Relaxed structures from a DFT study of interstitial N at the 1/2⟨111⟩ screw dislocation in W (Im-3m)

They can include metastable forms and reference structures, such as a clean host or a free molecule. Learned potentials proposed many of the starting structures, and made any amorphous part.

The defect in the dipole's cell (NW693), relaxed in PBEsol with the first 501 atoms held:
694
Lattice="27.0911 -24.573 1.3645 27.0911 24.573 -1.3645 0 0 8.1959" pbc="T T T"
W 27.739 21.22 -1.048
W 14.846 12.286 -0.56
W 18.725 10.058 -0.394
W 18.725 14.513 -0.394
W 34.188 14.516 -0.444
W 18.73 5.598 -0.292
W 22.596 7.825 -0.271
W 26.46 10.053 -0.285
W 22.595 12.285 -0.315
W 30.324 12.285 -0.341
W 26.46 14.517 -0.285
W 22.596 16.746 -0.27
W 30.321 16.75 -0.297
W 26.457 5.587 -0.202
W 26.457 18.983 -0.201
W 30.312 21.222 -0.164
W 18.73 1.13 -0.056
W 9.648 3.382 -0.082
W 22.593 3.359 -0.137
W 26.447 1.117 -0.048
W 26.448 23.455 -0.047
W 9.663 7.834 0.073
W 18.719 -3.354 0.215
W 14.889 -1.138 0.218
W 13.558 5.616 0.33
W 13.552 10.061 0.293
W 4.501 -1.111 0.377
W 50.966 -1.122 0.412
W 36.767 14.515 0.355
W 14.84 -5.6 0.491
W 8.349 1.134 0.536
W 17.436 7.83 0.506
W 17.432 12.285 0.46
W 32.9 12.285 0.502
W 32.897 16.749 0.546
W 38.052 -10.062 0.614
W 4.494 3.365 0.618
W 21.306 10.056 0.584
W 29.036 10.053 0.603
W 25.172 12.285 0.616
W 21.306 14.514 0.584
W 29.035 14.518 0.603
W 13.577 1.143 0.677
W 17.444 3.369 0.681
W 21.307 5.595 0.679
W 25.172 7.822 0.658
W 25.172 16.748 0.659
W 21.307 18.976 0.68
W 29.031 18.985 0.689
W 10.966 -7.831 0.756
W 41.941 -7.835 0.835
W 10.956 -3.378 0.835
W 25.167 3.355 0.781
W 25.166 21.217 0.783
W 21.302 1.125 0.865
W 8.365 5.604 0.854
W 7.092 -5.594 1.009
W 29.011 -3.359 1.044
W 17.446 -1.116 1.026
W 25.157 -1.118 0.955
W 25.147 -18.984 1.107
W 25.147 -5.588 1.108
W 45.821 -5.601 1.074
W 21.292 -3.351 1.072
W 12.257 3.415 1.137
W 12.257 7.837 1.137
W 32.874 -18.973 1.198
W 29.008 -16.746 1.177
W 25.144 -14.517 1.191
W 21.28 -12.286 1.248
W 29.009 -12.286 1.222
W 25.144 -10.054 1.192
W 21.283 -7.821 1.204
W 29.009 -7.825 1.177
W 32.874 -5.599 1.199
W 49.684 -3.36 1.23
W 7.067 -1.116 1.246
W 32.879 -14.514 1.3
W 32.879 -10.059 1.301
W 17.422 -5.593 1.263
W 16.141 10.059 1.327
W 16.141 14.512 1.328
W 17.416 -10.056 1.35
W 36.754 -7.834 1.438
W 13.556 -3.378 1.437
W 3.211 1.126 1.408
W 16.149 5.603 1.419
W 35.476 16.746 1.351
W 36.758 -12.287 1.467
W 13.547 -7.831 1.515
W 20.017 7.828 1.501
W 23.884 10.054 1.53
W 20.015 12.285 1.454
W 27.748 12.285 1.518
W 23.884 14.516 1.531
W 31.611 14.518 1.461
W 20.017 16.743 1.502
W 10.935 1.141 1.594
W 7.069 3.37 1.591
W 23.882 5.591 1.617
W 27.747 7.82 1.56
W 27.747 16.75 1.561
W 23.882 18.98 1.618
W 31.605 18.983 1.552
W 40.643 -10.062 1.658
W 16.163 1.133 1.737
W 20.019 3.365 1.655
W 27.739 3.351 1.683
W 27.739 21.22 1.684
W 9.673 -5.6 1.781
W 23.876 1.121 1.778
W 27.728 -23.452 1.859
W 44.527 -7.831 1.871
W 20.012 -1.111 1.896
W 27.729 -1.121 1.861
W 10.956 5.617 1.943
W 23.865 -21.221 1.955
W 27.721 -18.98 2.021
W 27.722 -5.591 2.021
W 23.865 -3.352 1.955
W 23.857 -16.751 2.078
W 31.587 -16.744 2.137
W 27.72 -14.516 2.108
W 23.856 -12.286 2.12
W 27.72 -10.055 2.108
W 23.857 -7.821 2.079
W 31.587 -7.828 2.138
W 19.999 -5.588 2.088
W 5.793 -3.355 2.058
W 16.145 -3.365 2.138
W 9.624 -1.138 2.056
W 31.589 -12.286 2.185
W 19.993 -10.054 2.177
W 1.929 -1.114 2.218
W 14.85 7.834 2.201
W 14.846 12.286 2.172
W 35.463 -14.513 2.311
W 35.463 -10.06 2.311
W 16.128 -7.826 2.288
W 5.783 1.13 2.329
W 52.247 1.117 2.321
W 18.725 10.058 2.338
W 18.725 14.513 2.338
W 34.188 14.516 2.288
W 14.865 3.382 2.354
W 18.73 5.598 2.44
W 26.46 10.053 2.447
W 22.595 12.285 2.417
W 30.324 12.285 2.391
W 26.46 14.517 2.447
W 30.321 16.75 2.435
W 39.348 -12.287 2.501
W 12.256 -10.059 2.502
W 39.347 -7.838 2.502
W 12.257 -5.603 2.502
W 12.258 -1.144 2.499
W 26.457 5.587 2.53
W 22.596 7.825 2.461
W 22.596 16.746 2.462
W 26.457 18.983 2.531
W 9.648 3.382 2.65
W 22.593 3.359 2.595
W 30.312 21.222 2.568
W 18.73 1.13 2.676
W 26.447 1.117 2.684
W 26.448 23.455 2.685
W 22.584 -1.114 2.787
W 9.663 7.834 2.805
W 26.437 -21.217 2.856
W 8.368 -3.366 2.867
W 18.719 -3.354 2.947
W 26.438 -3.355 2.857
W 30.297 -18.976 2.959
W 26.432 -16.749 2.979
W 22.568 -14.518 3.035
W 26.432 -12.285 3.023
W 22.568 -10.053 3.035
W 26.432 -7.823 2.98
W 22.573 -5.587 2.95
W 30.297 -5.596 2.959
W 14.889 -1.138 2.95
W 13.552 10.061 3.025
W 34.168 -16.743 3.132
W 30.298 -14.515 3.054
W 18.704 -12.286 3.137
W 30.298 -10.057 3.055
W 18.707 -7.823 3.093
W 34.168 -7.831 3.133
W 4.501 -1.111 3.109
W 50.966 -1.122 3.144
W 13.558 5.616 3.062
W 36.767 14.515 3.087
W 34.172 -12.286 3.178
W 14.84 -5.6 3.223
W 17.436 7.83 3.238
W 17.432 12.285 3.192
W 32.9 12.285 3.234
W 38.052 -14.512 3.345
W 14.837 -10.058 3.283
W 38.052 -10.062 3.346
W 8.349 1.134 3.268
W 21.306 10.056 3.316
W 29.036 10.053 3.335
W 25.172 12.285 3.348
W 21.306 14.514 3.316
W 29.035 14.518 3.335
W 32.897 16.749 3.278
W 13.577 1.143 3.409
W 4.494 3.365 3.35
W 17.444 3.369 3.413
W 21.307 5.595 3.411
W 25.172 7.822 3.39
W 25.172 16.748 3.391
W 21.307 18.976 3.412
W 29.031 18.985 3.421
W 10.966 -7.831 3.488
W 25.167 3.355 3.513
W 25.166 21.217 3.515
W 41.941 -7.835 3.567
W 10.956 -3.378 3.567
W 21.302 1.125 3.597
W 8.365 5.604 3.586
W 7.092 -5.594 3.741
W 25.157 -1.118 3.687
W 29.011 -21.213 3.774
W 25.147 -18.984 3.839
W 25.147 -5.588 3.84
W 45.821 -5.601 3.806
W 21.292 -3.351 3.804
W 29.011 -3.359 3.776
W 17.446 -1.116 3.758
W 32.874 -18.973 3.93
W 29.008 -16.746 3.909
W 25.144 -14.517 3.923
W 25.144 -10.054 3.924
W 21.283 -7.821 3.936
W 29.009 -7.825 3.909
W 32.874 -5.599 3.931
W 12.257 3.415 3.869
W 12.257 7.837 3.869
W 32.879 -14.514 4.032
W 21.28 -12.286 3.98
W 29.009 -12.286 3.954
W 32.879 -10.059 4.033
W 17.422 -5.593 3.995
W 49.684 -3.36 3.962
W 7.067 -1.116 3.978
W 17.416 -10.056 4.082
W 3.211 1.126 4.14
W 16.141 10.059 4.059
W 16.141 14.512 4.06
W 35.476 16.746 4.083
W 36.758 -12.287 4.199
W 13.547 -7.831 4.247
W 36.754 -7.834 4.17
W 13.556 -3.378 4.169
W 16.149 5.603 4.151
W 20.017 7.828 4.233
W 20.015 12.285 4.186
W 31.611 14.518 4.193
W 20.017 16.743 4.234
W 10.935 1.141 4.326
W 7.069 3.37 4.323
W 23.882 5.591 4.349
W 27.747 7.82 4.292
W 23.884 10.054 4.262
W 27.748 12.285 4.25
W 23.884 14.516 4.263
W 27.747 16.75 4.293
W 31.605 18.983 4.283
W 40.643 -10.062 4.39
W 20.019 3.365 4.387
W 27.739 3.351 4.415
W 23.882 18.98 4.35
W 27.739 21.22 4.416
W 9.673 -5.6 4.513
W 16.163 1.133 4.469
W 23.876 1.121 4.51
W 27.728 -23.452 4.591
W 44.527 -7.831 4.603
W 20.012 -1.111 4.628
W 27.729 -1.121 4.593
W 23.865 -21.221 4.687
W 23.865 -3.352 4.687
W 10.956 5.617 4.675
W 27.721 -18.98 4.753
W 23.857 -16.751 4.81
W 27.72 -14.516 4.84
W 27.72 -10.055 4.84
W 23.857 -7.821 4.811
W 19.999 -5.588 4.82
W 27.722 -5.591 4.753
W 5.793 -3.355 4.79
W 9.624 -1.138 4.788
W 31.587 -16.744 4.869
W 23.856 -12.286 4.852
W 31.589 -12.286 4.917
W 19.993 -10.054 4.909
W 31.587 -7.828 4.87
W 16.145 -3.365 4.87
W 14.85 7.834 4.933
W 14.846 12.286 4.904
W 35.463 -14.513 5.043
W 35.463 -10.06 5.043
W 16.128 -7.827 5.02
W 1.929 -1.114 4.95
W 34.188 14.516 5.02
W 5.783 1.13 5.061
W 52.247 1.117 5.053
W 14.865 3.382 5.086
W 18.725 10.058 5.07
W 22.595 12.285 5.149
W 30.324 12.285 5.123
W 18.725 14.513 5.07
W 39.348 -12.287 5.233
W 12.256 -10.059 5.234
W 39.347 -7.838 5.234
W 12.257 -5.603 5.234
W 12.258 -1.144 5.231
W 18.73 5.598 5.172
W 22.596 7.825 5.193
W 26.46 10.053 5.179
W 26.46 14.517 5.179
W 22.596 16.746 5.194
W 30.321 16.75 5.167
W 22.593 3.359 5.327
W 26.457 5.587 5.262
W 26.457 18.983 5.263
W 30.312 21.222 5.3
W 18.73 1.13 5.408
W 26.447 1.117 5.416
W 9.648 3.382 5.382
W 26.448 23.455 5.417
W 22.584 -1.114 5.519
W 9.663 7.834 5.537
W 26.437 -21.217 5.588
W 8.368 -3.366 5.599
W 26.438 -3.355 5.589
W 30.297 -18.976 5.691
W 26.432 -16.749 5.711
W 26.432 -7.823 5.712
W 22.573 -5.587 5.682
W 30.297 -5.596 5.691
W 18.719 -3.354 5.679
W 14.889 -1.138 5.682
W 22.568 -14.518 5.767
W 30.298 -14.515 5.786
W 26.432 -12.285 5.755
W 22.568 -10.053 5.767
W 30.298 -10.057 5.786
W 18.707 -7.823 5.825
W 4.501 -1.111 5.841
W 13.558 5.616 5.794
W 13.552 10.061 5.757
W 36.767 14.515 5.819
W 34.168 -16.743 5.864
W 18.704 -12.286 5.869
W 34.172 -12.286 5.91
W 34.168 -7.831 5.865
W 50.966 -1.122 5.876
W 17.432 12.285 5.924
W 14.837 -10.058 6.015
W 14.84 -5.6 5.955
W 8.349 1.134 6
W 17.436 7.83 5.97
W 21.306 10.056 6.048
W 32.9 12.285 5.966
W 21.306 14.514 6.048
W 32.897 16.749 6.01
W 38.052 -14.512 6.077
W 38.052 -10.062 6.078
W 13.577 1.143 6.141
W 4.494 3.365 6.082
W 17.444 3.369 6.145
W 21.307 5.595 6.143
W 25.172 7.822 6.122
W 29.036 10.053 6.067
W 25.172 12.285 6.08
W 29.035 14.518 6.067
W 25.172 16.748 6.123
W 21.307 18.976 6.144
W 10.966 -7.831 6.22
W 25.167 3.355 6.245
W 29.031 18.985 6.153
W 25.166 21.217 6.247
W 41.941 -7.835 6.299
W 10.956 -3.378 6.299
W 21.302 1.125 6.329
W 8.365 5.604 6.318
W 25.157 -1.118 6.419
W 29.011 -21.213 6.506
W 7.092 -5.594 6.473
W 45.821 -5.601 6.538
W 21.292 -3.351 6.536
W 29.011 -3.359 6.508
W 17.446 -1.116 6.49
W 25.147 -18.984 6.571
W 29.008 -16.746 6.641
W 29.009 -7.825 6.641
W 25.147 -5.588 6.572
W 12.257 3.415 6.601
W 12.257 7.837 6.601
W 32.874 -18.973 6.662
W 25.144 -14.517 6.655
W 21.28 -12.286 6.712
W 29.009 -12.286 6.686
W 25.144 -10.054 6.655
W 21.283 -7.821 6.668
W 17.422 -5.593 6.727
W 32.874 -5.599 6.663
W 49.684 -3.36 6.693
W 7.067 -1.116 6.71
W 32.879 -14.514 6.764
W 17.416 -10.056 6.814
W 32.879 -10.059 6.765
W 16.141 10.059 6.791
W 16.141 14.512 6.792
W 35.476 16.746 6.815
W 36.758 -12.287 6.931
W 36.754 -7.834 6.902
W 13.556 -3.378 6.901
W 3.211 1.126 6.872
W 16.149 5.603 6.883
W 20.015 12.285 6.918
W 31.611 14.518 6.926
W 13.547 -7.831 6.979
W 20.017 7.828 6.965
W 27.747 7.82 7.024
W 23.884 10.054 6.994
W 27.748 12.285 6.982
W 23.884 14.516 6.995
W 20.017 16.743 6.966
W 27.747 16.75 7.025
W 31.605 18.983 7.016
W 40.643 -10.062 7.122
W 10.935 1.141 7.058
W 7.069 3.37 7.055
W 20.019 3.365 7.119
W 27.739 3.351 7.147
W 23.882 5.591 7.081
W 23.882 18.98 7.082
W 9.673 -5.6 7.245
W 16.163 1.133 7.201
W 23.876 1.121 7.242
W 27.728 -23.452 7.323
W 44.527 -7.831 7.335
W 27.729 -1.121 7.325
W 23.865 -21.221 7.419
W 23.865 -3.352 7.419
W 20.012 -1.111 7.36
W 10.956 5.617 7.407
W 27.721 -18.98 7.485
W 23.857 -16.751 7.542
W 23.857 -7.821 7.543
W 27.722 -5.591 7.485
W 5.793 -3.355 7.522
W 9.624 -1.138 7.52
W 31.587 -16.744 7.601
W 27.72 -14.516 7.572
W 23.856 -12.286 7.584
W 31.589 -12.286 7.649
W 19.993 -10.054 7.641
W 27.72 -10.055 7.572
W 31.587 -7.828 7.602
W 19.999 -5.588 7.552
W 16.145 -3.365 7.602
W 1.929 -1.114 7.682
W 14.85 7.834 7.665
W 35.463 -14.513 7.775
W 35.463 -10.06 7.775
W 16.128 -7.827 7.752
W 5.783 1.13 7.793
W 52.247 1.117 7.785
W 14.865 3.382 7.819
W 39.348 -12.287 7.966
W 12.256 -10.059 7.966
W 39.347 -7.838 7.966
W 12.257 -5.603 7.966
W 12.258 -1.144 7.963
W 26.437 -21.217 8.32
W 8.368 -3.366 8.331
W 26.438 -3.355 8.321
W 22.584 -1.114 8.251
W 30.297 -18.976 8.423
W 26.432 -16.749 8.443
W 26.432 -7.823 8.444
W 22.573 -5.587 8.414
W 30.297 -5.596 8.423
W 22.568 -14.518 8.499
W 30.298 -14.515 8.518
W 26.432 -12.285 8.487
W 22.568 -10.053 8.499
W 30.298 -10.057 8.519
W 34.168 -16.743 8.596
W 18.704 -12.286 8.601
W 34.172 -12.286 8.642
W 18.707 -7.823 8.557
W 34.168 -7.831 8.597
W 14.837 -10.058 8.748
W 38.052 -14.512 8.809
W 29.011 -21.213 9.238
W 38.058 12.282 -0.619
W 34.188 10.055 -0.432
W 30.317 7.823 -0.288
W 30.299 3.35 -0.149
W 44.535 5.593 -0.138
W 40.686 3.367 -0.015
W 40.634 7.805 0.134
W 34.161 -3.372 0.239
W 47.112 -3.369 0.282
W 38.023 -1.123 0.259
W 43.264 -1.134 0.336
W 36.767 10.051 0.369
W 47.119 1.105 0.506
W 36.724 5.602 0.483
W 38.049 -5.609 0.578
W 32.889 7.827 0.566
W 32.859 3.35 0.729
W 43.276 3.359 0.704
W 29.025 5.588 0.696
W 47.103 5.591 0.703
W 36.657 1.106 0.805
W 29.013 1.111 0.861
W 43.221 7.821 0.896
W 41.953 -3.372 0.976
W 32.863 -1.139 0.988
W 39.329 5.58 1.148
W 39.347 10.048 1.137
W 21.287 -16.748 1.196
W 39.326 1.137 1.176
W 17.415 -14.517 1.34
W 36.742 -3.377 1.298
W 45.833 -1.139 1.286
W 35.48 12.283 1.322
W 49.682 1.112 1.413
W 35.468 7.827 1.381
W 13.546 -12.291 1.528
W 42.002 1.127 1.481
W 45.839 3.35 1.544
W 31.61 10.055 1.468
W 35.396 3.353 1.593
W 31.593 5.59 1.573
W 40.647 -5.611 1.695
W 31.577 1.105 1.769
W 41.949 5.59 1.799
W 35.429 -1.143 1.944
W 41.925 10.048 1.908
W 31.583 -3.369 1.991
W 44.535 -3.371 2.036
W 40.68 -1.124 2.029
W 38.056 7.818 2.145
W 38.058 12.282 2.113
W 19.993 -14.517 2.171
W 35.458 -5.602 2.226
W 48.399 -1.131 2.221
W 16.125 -12.289 2.318
W 44.566 1.104 2.338
W 37.995 3.366 2.344
W 34.188 10.055 2.302
W 48.393 3.35 2.424
W 34.162 5.593 2.418
W 30.317 7.823 2.444
W 39.348 -3.4 2.502
W 30.302 3.349 2.583
W 44.532 5.594 2.59
W 34.131 1.103 2.667
W 40.701 3.365 2.668
W 43.237 -5.603 2.781
W 30.297 -1.13 2.785
W 22.579 -18.984 2.943
W 40.639 7.817 2.866
W 34.161 -3.371 2.972
W 47.112 -3.37 3.015
W 38.021 -1.13 2.991
W 18.713 -16.747 3.075
W 43.268 -1.144 3.063
W 36.77 10.048 3.101
W 47.119 1.105 3.238
W 36.746 5.589 3.212
W 38.048 -5.61 3.31
W 32.892 7.826 3.298
W 43.298 3.352 3.414
W 29.025 5.587 3.428
W 47.103 5.591 3.434
W 36.694 1.128 3.517
W 32.856 3.35 3.463
W 29.013 1.111 3.593
W 43.227 7.827 3.628
W 41.954 -3.377 3.711
W 32.863 -1.138 3.72
W 21.287 -16.749 3.928
W 39.354 1.134 3.888
W 39.365 5.579 3.867
W 39.349 10.048 3.872
W 36.743 -3.372 4.033
W 45.833 -1.14 4.018
W 17.416 -14.517 4.071
W 49.682 1.111 4.145
W 35.474 7.821 4.112
W 35.479 12.283 4.054
W 42.04 1.105 4.192
W 31.611 10.054 4.2
W 13.546 -12.291 4.259
W 35.42 3.359 4.302
W 45.836 3.35 4.277
W 31.593 5.59 4.304
W 40.646 -5.61 4.427
W 31.577 1.105 4.499
W 41.969 5.6 4.529
W 41.928 10.051 4.641
W 31.584 -3.368 4.724
W 35.434 -1.134 4.671
W 44.535 -3.373 4.769
W 40.677 -1.119 4.762
W 38.059 12.282 4.845
W 19.994 -14.516 4.903
W 38.061 7.805 4.876
W 35.458 -5.601 4.957
W 48.399 -1.131 4.953
W 38.008 3.366 5.031
W 34.189 10.055 5.033
W 16.125 -12.289 5.05
W 44.572 1.104 5.071
W 34.16 5.592 5.146
W 39.346 -3.394 5.232
W 48.396 3.35 5.155
W 30.317 7.823 5.176
W 30.299 3.35 5.316
W 40.853 3.315 5.28
W 44.54 5.594 5.321
W 34.133 1.107 5.391
W 43.237 -5.603 5.514
W 30.296 -1.13 5.517
W 40.639 7.813 5.604
W 22.579 -18.984 5.675
W 34.161 -3.372 5.704
W 47.112 -3.369 5.747
W 38.028 -1.107 5.728
W 18.714 -16.746 5.807
W 43.268 -1.142 5.801
W 36.771 10.049 5.831
W 36.726 5.594 5.942
W 38.048 -5.608 6.043
W 47.12 1.105 5.971
W 32.892 7.825 6.029
W 32.853 3.352 6.188
W 43.298 3.357 6.17
W 29.025 5.588 6.159
W 47.105 5.592 6.167
W 29.013 1.111 6.325
W 36.672 1.127 6.253
W 41.951 -3.371 6.443
W 43.226 7.826 6.362
W 32.865 -1.138 6.451
W 39.341 1.198 6.629
N 39.346 3.368 6.607
W 39.347 5.54 6.605
W 39.348 10.047 6.603
W 21.287 -16.748 6.66
W 17.415 -14.517 6.805
W 36.745 -3.372 6.762
W 45.831 -1.138 6.751
W 35.469 7.826 6.843
W 35.479 12.284 6.786
W 42.025 1.126 6.942
W 49.682 1.111 6.877
W 31.61 10.055 6.932
W 13.546 -12.291 6.991
W 35.396 3.358 7.032
W 45.842 3.352 7.014
W 31.59 5.591 7.036
W 40.647 -5.609 7.158
W 31.575 1.105 7.23
W 41.968 5.593 7.264
W 35.429 -1.141 7.402
W 41.925 10.049 7.374
W 31.583 -3.369 7.455
W 44.535 -3.373 7.5
W 40.671 -1.101 7.49
W 19.994 -14.516 7.635
W 38.057 7.813 7.602
W 35.458 -5.602 7.689
W 48.399 -1.132 7.685
W 16.125 -12.288 7.782
W 44.563 1.107 7.81
W 37.836 3.323 7.929
W 48.396 3.35 7.886
W 34.154 5.594 7.883
W 39.349 -3.394 7.967
W 34.125 1.104 8.13
W 43.237 -5.602 8.245
W 30.297 -1.13 8.249
W 22.579 -18.984 8.408
W 18.712 -16.747 8.539
